Relaxed crystal structures

Rb2MnF4 (I4/mmm), relaxed in r2SCAN+rVV10:
{"group": "I4/mmm", "cell": {"a": 4.198, "c": 13.748}, "sites": [["Mn", "2a", 0, 0, 0], ["Rb", "4e", 0, 0, 0.3533], ["F", "4c", 0, 0.5, 0], ["F", "4e", 0, 0, 0.1531]]}

Cs2MnF4 (I4/mmm), relaxed in r2SCAN+rVV10:
{"group": "I4/mmm", "cell": {"a": 4.303, "c": 14.513}, "sites": [["Mn", "2a", 0, 0, 0], ["Cs", "4e", 0, 0, 0.351], ["F", "4c", 0, 0.5, 0], ["F", "4e", 0, 0, 0.1435]]}

Li2MnCl4 (Cmmm), relaxed in r2SCAN+rVV10:
{"group": "Cmmm", "cell": {"a": 7.206, "b": 10.29, "c": 3.632}, "sites": [["Mn", "2a", 0, 0, 0], ["Li", "4f", 0.25, 0.25, 0.5], ["Cl", "4h", 0.2427, 0, 0.5], ["Cl", "4i", 0, 0.2442, 0]]}

Li2MnBr4 (Cmmm), relaxed in r2SCAN+rVV10:
{"group": "Cmmm", "cell": {"a": 7.693, "b": 10.926, "c": 3.843}, "sites": [["Mn", "2a", 0, 0, 0], ["Li", "4f", 0.25, 0.25, 0.5], ["Br", "4h", 0.2434, 0, 0.5], ["Br", "4i", 0, 0.245, 0]]}

MnSc2Se4 (Cmmm), relaxed in r2SCAN+rVV10:
{"group": "Cmmm", "cell": {"a": 7.717, "b": 10.575, "c": 3.817}, "sites": [["Mn", "2a", 0, 0, 0], ["Sc", "4f", 0.25, 0.25, 0.5], ["Se", "4h", 0.2361, 0, 0.5], ["Se", "4i", 0, 0.2619, 0]]}

Sr2MnO4 (I4/mmm), relaxed in r2SCAN+rVV10:
{"group": "I4/mmm", "cell": {"a": 3.768, "c": 12.452}, "sites": [["Mn", "2a", 0, 0, 0], ["Sr", "4e", 0, 0, 0.3555], ["O", "4c", 0, 0.5, 0], ["O", "4e", 0, 0, 0.1555]]}

Ba2MnO4 (I4/mmm), relaxed in r2SCAN+rVV10:
{"group": "I4/mmm", "cell": {"a": 3.907, "c": 13.179}, "sites": [["Mn", "2a", 0, 0, 0], ["Ba", "4e", 0, 0, 0.3556], ["O", "4c", 0, 0.5, 0], ["O", "4e", 0, 0, 0.1453]]}

Ra2MnO4 (Fmm2), relaxed in r2SCAN+rVV10:
{"group": "Fmm2", "cell": {"a": 13.551, "b": 5.658, "c": 5.684}, "sites": [["Mn", "4a", 0, 0, 0.015], ["Ra", "8d", 0.3557, 0, 0.0007], ["O", "8c", 0, 0.2417, 0.2377], ["O", "8d", 0.1398, 0, 0.9965]]}

Ra2MnO4 (Fmm2), relaxed in HSE06:
{"group": "Fmm2", "cell": {"a": 13.504, "b": 5.731, "c": 5.792}, "sites": [["Mn", "4a", 0, 0, 0.017], ["Ra", "8d", 0.357, 0, -0.005], ["O", "8c", 0, 0.2369, 0.2227], ["O", "8d", 0.1393, 0, 0.9882]]}

Ra2MnO4 (Imm2), relaxed in r2SCAN+rVV10:
{"group": "Imm2", "cell": {"a": 13.56, "b": 3.946, "c": 4.067}, "sites": [["Mn", "2a", 0, 0, 0.02], ["Ra", "4c", 0.3556, 0, 0.0015], ["O", "2a", 0, 0, 0.4718], ["O", "2b", 0, 0.5, 0.9934], ["O", "4c", 0.1398, 0, 0.9958]]}

Pb2MnO4 (Fmm2), relaxed in r2SCAN+rVV10:
{"group": "Fmm2", "cell": {"a": 12.926, "b": 5.339, "c": 5.354}, "sites": [["Mn", "4a", 0, 0, 0], ["Pb", "8d", 0.3533, 0, 0.0195], ["O", "8c", 0, 0.2522, 0.2426], ["O", "8d", 0.1484, 0, 0.99]]}

Ra2MnO4 (Fmm2), relaxed in r2SCAN:
{"group": "Fmm2", "cell": {"a": 13.578, "b": 5.718, "c": 5.759}, "sites": [["Mn", "4a", 0, 0, 0.015], ["Ra", "8d", 0.3565, 0, 0.9964], ["O", "8c", 0, 0.2395, 0.2281], ["O", "8d", 0.1394, 0, 0.9906]]}

MnAl2Te4 (P-42m), relaxed in r2SCAN+rVV10:
{"group": "P-42m", "cell": {"a": 5.931, "c": 6.232}, "sites": [["Mn", "1a", 0, 0, 0], ["Al", "2f", 0.5, 0, 0.5], ["Te", "4n", 0.2684, 0.2684, 0.2438]]}
